Relaxed surfaces of TiW29B32Al4Ge2Ba (P2/m)

Miller indices refer to the conventional cell with roughly a = 4.4 Å, b = 40.0 Å, c = 4.4 Å, beta = 90.0°. A slab's termination, or an adsorbate's site, needn't be the most stable one. Unless it was free, the lattice is the bulk crystal's, which may come from another functional.

A (010) slab (4 Al, 32 B, 1 Ba, 2 Ge, 1 Ti and 29 W atoms), relaxed in r2SCAN with the first 58 atoms held:
69
Lattice="4.4119 0 0 0.001 4.4121 0 0 0 54.0887" pbc="T T F"
W 0 0 12.638
W 2.206 2.206 12.645
B 2.206 0 13.309
B 0.001 2.206 13.308
B 1.105 1.105 14.343
B 3.308 3.307 14.343
W 3.31 1.102 15.072
W 1.103 3.31 15.072
W 1.105 1.104 16.837
W 3.308 3.308 16.837
B 3.311 1.102 17.545
B 1.102 3.31 17.545
B 2.206 0 18.597
B 0.001 2.206 18.596
W 0 0 19.288
W 2.206 2.206 19.287
W 2.206 0 21.082
W 0.001 2.206 21.082
B 0 0 21.775
B 2.206 2.206 21.775
B 3.309 1.102 22.826
B 1.104 3.31 22.826
W 1.103 1.104 23.517
W 3.31 3.308 23.517
W 3.319 1.112 25.307
W 1.094 3.3 25.307
B 1.1 1.107 26.024
B 3.313 3.305 26.024
B 0 0 26.98
B 2.206 2.206 26.98
W 2.206 0 27.863
Ti 0.001 2.206 27.863
B 0 0 28.746
B 2.206 2.206 28.746
B 1.1 1.107 29.702
B 3.313 3.305 29.702
W 3.319 1.112 30.42
W 1.094 3.3 30.42
W 1.103 1.104 32.209
W 3.31 3.308 32.209
B 3.309 1.102 32.9
B 1.104 3.31 32.9
B 0 0 33.952
B 2.206 2.206 33.952
W 2.206 0 34.645
W 0.001 2.206 34.644
W 0 0 36.439
W 2.206 2.206 36.44
B 2.206 0 37.129
B 0.001 2.206 37.131
B 3.311 1.102 38.181
B 1.102 3.31 38.181
W 1.105 1.104 38.89
W 3.308 3.308 38.89
W 3.31 1.102 40.654
W 1.103 3.31 40.654
B 1.105 1.105 41.383
B 3.308 3.307 41.383
Ba 0 0 8.282
Ge 2.206 2.206 9.484
Al 2.206 0 10.954
Al 0.001 2.206 10.954
B 2.206 0 42.43
B 0.001 2.206 42.431
W 0 0 43.067
W 2.206 2.206 43.089
Al 2.206 0 44.855
Al 0.001 2.206 44.855
Ge 2.206 2.206 46.189
